Relaxed structures from a DFT study of atomic P adsorbed on Al/Co-terminated CoAl(110)

They can include metastable forms and reference structures, such as a clean host or a free molecule. Learned potentials proposed many of the starting structures, and made any amorphous part.

A slab (Al32Co32P), relaxed in rev-vdW-DF2 with the first 32 atoms held:
65
Lattice="9.8332 0 0 -3.2777 9.2708 0 0 0 20" pbc="T T F"
Al 0 0 6
Co 2.458 0 6
Al 4.917 0 6
Co 7.375 0 6
Co -0.819 2.318 6
Al 1.639 2.318 6
Co 4.097 2.318 6
Al 6.555 2.318 6
Al -1.639 4.635 6
Co 0.819 4.635 6
Al 3.278 4.635 6
Co 5.736 4.635 6
Co -2.458 6.953 6
Al 0 6.953 6
Co 2.458 6.953 6
Al 4.917 6.953 6
Co 0.819 1.159 8.007
Al 3.278 1.159 8.007
Co 5.736 1.159 8.007
Al 8.194 1.159 8.007
Al 0 3.477 8.007
Co 2.458 3.477 8.007
Al 4.917 3.477 8.007
Co 7.375 3.477 8.007
Co -0.819 5.794 8.007
Al 1.639 5.794 8.007
Co 4.097 5.794 8.007
Al 6.555 5.794 8.007
Al -1.639 8.112 8.007
Co 0.819 8.112 8.007
Al 3.278 8.112 8.007
Co 5.736 8.112 8.007
Al 0.004 0.006 10.012
Co 2.452 0.001 9.997
Al 4.91 0.004 10.012
Co -0.816 2.312 9.997
Al 1.639 2.317 10.024
Co 4.094 2.323 9.998
Al 6.555 2.317 10.007
Al -1.633 4.631 10.012
Co 0.825 4.634 9.998
Al 3.273 4.628 10.011
Co 5.723 4.643 10.011
Co 2.47 6.944 10.011
Al 0 6.953 10.007
Al 4.916 6.953 10.027
Co 7.363 6.962 10.011
Co 4.109 9.263 10.011
Co 0.808 1.141 11.945
Co 5.733 1.181 11.929
Co 2.47 3.494 11.946
Co 7.378 3.454 11.929
Co -0.798 5.798 11.929
Co 0.797 8.107 11.929
Co 4.112 5.814 12.032
Co 5.721 8.091 12.033
Al 3.277 1.159 12.132
Al 0 3.476 12.132
Al 6.63 5.742 12.114
Al 3.204 8.165 12.114
Al 8.182 1.158 12.153
Al 4.929 3.478 12.154
Al 1.636 5.806 12.154
Al -1.636 8.1 12.152
P 4.916 6.952 13.671

A slab (Al32Co32P), relaxed in rev-vdW-DF2 with the first 32 atoms held:
65
Lattice="9.8332 0 0 -3.2777 9.2708 0 0 0 20" pbc="T T F"
Al 0 0 6
Co 2.458 0 6
Al 4.917 0 6
Co 7.375 0 6
Co -0.819 2.318 6
Al 1.639 2.318 6
Co 4.097 2.318 6
Al 6.555 2.318 6
Al -1.639 4.635 6
Co 0.819 4.635 6
Al 3.278 4.635 6
Co 5.736 4.635 6
Co -2.458 6.953 6
Al 0 6.953 6
Co 2.458 6.953 6
Al 4.917 6.953 6
Co 0.819 1.159 8.007
Al 3.278 1.159 8.007
Co 5.736 1.159 8.007
Al 8.194 1.159 8.007
Al 0 3.477 8.007
Co 2.458 3.477 8.007
Al 4.917 3.477 8.007
Co 7.375 3.477 8.007
Co -0.819 5.794 8.007
Al 1.639 5.794 8.007
Co 4.097 5.794 8.007
Al 6.555 5.794 8.007
Al -1.639 8.112 8.007
Co 0.819 8.112 8.007
Al 3.278 8.112 8.007
Co 5.736 8.112 8.007
Co 2.458 0 10.006
Al 4.912 0.007 10.047
Co 7.375 0 10.007
Co -0.787 2.295 10.022
Al 1.647 2.316 10.047
Co 4.117 2.346 9.967
Al 6.575 2.323 10.003
Co 0.819 4.636 10.006
Co 5.736 4.636 9.988
Al 8.196 4.615 10.003
Al 3.276 4.656 10.003
Al 4.896 6.948 10.003
Co 7.354 6.925 9.967
Al -0.009 6.955 10.047
Co 2.425 6.976 10.022
Al -3.273 9.264 10.047
Co 5.819 1.208 11.934
Co 7.412 3.451 11.938
Co 2.478 3.571 11.934
Co -0.839 5.699 11.934
Co 4.06 5.82 11.938
Co 5.653 8.062 11.934
Al 3.422 1.363 12.009
Al -1.783 7.908 12.008
Co 0.95 1.067 12.078
Al 8.252 1.142 12.145
Al 0.036 3.428 12.145
Al 4.957 3.534 12.144
Al 6.515 5.737 12.144
Al 1.603 5.843 12.145
Al 3.22 8.129 12.145
Co 0.69 8.204 12.078
P -0.816 9.268 13.599
